Relaxed structures: InSe

Biaxial strain was applied to InSe in the (001) plane. Positive strain is tensile. The atoms and the rest of the lattice relaxed, so that the only stress is the imposed one.

InSe (I4/mmm), unstable to distortion according to a learned potential, relaxed in r2SCAN (VASP):
{"group": "I4/mmm", "cell": {"a": 4.174, "c": 11.51}, "sites": [["In", "4e", 0, 0, 0.1228], ["Se", "4e", 0, 0, 0.3529]]}

InSe (I4/mmm), unstable to distortion according to a learned potential, relaxed in OFR2 (VASP):
{"group": "I4/mmm", "cell": {"a": 4.132, "c": 11.421}, "sites": [["In", "4e", 0, 0, 0.1229], ["Se", "4e", 0, 0, 0.3548]]}

InSe (I4/mmm), -0.5% biaxial strain in the (001) plane, relaxed in r2SCAN (VASP):
{"group": "I4/mmm", "cell": {"a": 4.153, "c": 11.543}, "sites": [["In", "4e", 0, 0, 0.1225], ["Se", "4e", 0, 0, 0.3526]]}

InSe (I4/mmm), -0.5% biaxial strain in the (001) plane, relaxed in PBEsol (VASP):
{"group": "I4/mmm", "cell": {"a": 4.114, "c": 11.406}, "sites": [["In", "4e", 0, 0, 0.1235], ["Se", "4e", 0, 0, 0.357]]}

InSe (I4/mmm), -0.5% biaxial strain in the (001) plane, relaxed in OFR2 (VASP):
{"group": "I4/mmm", "cell": {"a": 4.111, "c": 11.452}, "sites": [["In", "4e", 0, 0, 0.1226], ["Se", "4e", 0, 0, 0.3544]]}

InSe (I4/mmm), +0.5% biaxial strain in the (001) plane, relaxed in r2SCAN (VASP):
{"group": "I4/mmm", "cell": {"a": 4.194, "c": 11.481}, "sites": [["In", "4e", 0, 0, 0.1231], ["Se", "4e", 0, 0, 0.3532]]}

InSe (I4/mmm), +0.5% biaxial strain in the (001) plane, relaxed in PBEsol (VASP):
{"group": "I4/mmm", "cell": {"a": 4.156, "c": 11.35}, "sites": [["In", "4e", 0, 0, 0.1242], ["Se", "4e", 0, 0, 0.3578]]}

InSe (I4/mmm), +0.5% biaxial strain in the (001) plane, relaxed in OFR2 (VASP):
{"group": "I4/mmm", "cell": {"a": 4.153, "c": 11.39}, "sites": [["In", "4e", 0, 0, 0.1232], ["Se", "4e", 0, 0, 0.3552]]}

InSe (I4/mmm), +1% biaxial strain in the (001) plane, relaxed in r2SCAN (VASP):
{"group": "I4/mmm", "cell": {"a": 4.215, "c": 11.454}, "sites": [["In", "4e", 0, 0, 0.1234], ["Se", "4e", 0, 0, 0.3536]]}

InSe (I4/mmm), +1% biaxial strain in the (001) plane, relaxed in PBEsol (VASP):
{"group": "I4/mmm", "cell": {"a": 4.176, "c": 11.325}, "sites": [["In", "4e", 0, 0, 0.1245], ["Se", "4e", 0, 0, 0.3581]]}

InSe (I4/mmm), +1% biaxial strain in the (001) plane, relaxed in LDA (GPAW):
{"group": "I4/mmm", "cell": {"a": 4.127, "c": 11.19}, "sites": [["In", "4e", 0, 0, 0.1242], ["Se", "4e", 0, 0, 0.3585]]}

InSe (I4/mmm), +1% biaxial strain in the (001) plane, relaxed in OFR2 (VASP):
{"group": "I4/mmm", "cell": {"a": 4.173, "c": 11.362}, "sites": [["In", "4e", 0, 0, 0.1235], ["Se", "4e", 0, 0, 0.3555]]}

InSe (I4/mmm), +1% biaxial strain in the (001) plane, other dimensions held, relaxed in r2SCAN (VASP):
{"group": "I4/mmm", "cell": {"a": 4.215, "c": 11.51}, "sites": [["In", "4e", 0, 0, 0.1232], ["Se", "4e", 0, 0, 0.3529]]}

InSe (I4/mmm), +1% biaxial strain in the (001) plane, other dimensions held, relaxed in PBEsol (VASP):
{"group": "I4/mmm", "cell": {"a": 4.176, "c": 11.377}, "sites": [["In", "4e", 0, 0, 0.1243], ["Se", "4e", 0, 0, 0.3576]]}

InSe (I4/mmm), +1% biaxial strain in the (001) plane, other dimensions held, relaxed in OFR2 (VASP):
{"group": "I4/mmm", "cell": {"a": 4.173, "c": 11.42}, "sites": [["In", "4e", 0, 0, 0.1234], ["Se", "4e", 0, 0, 0.3548]]}
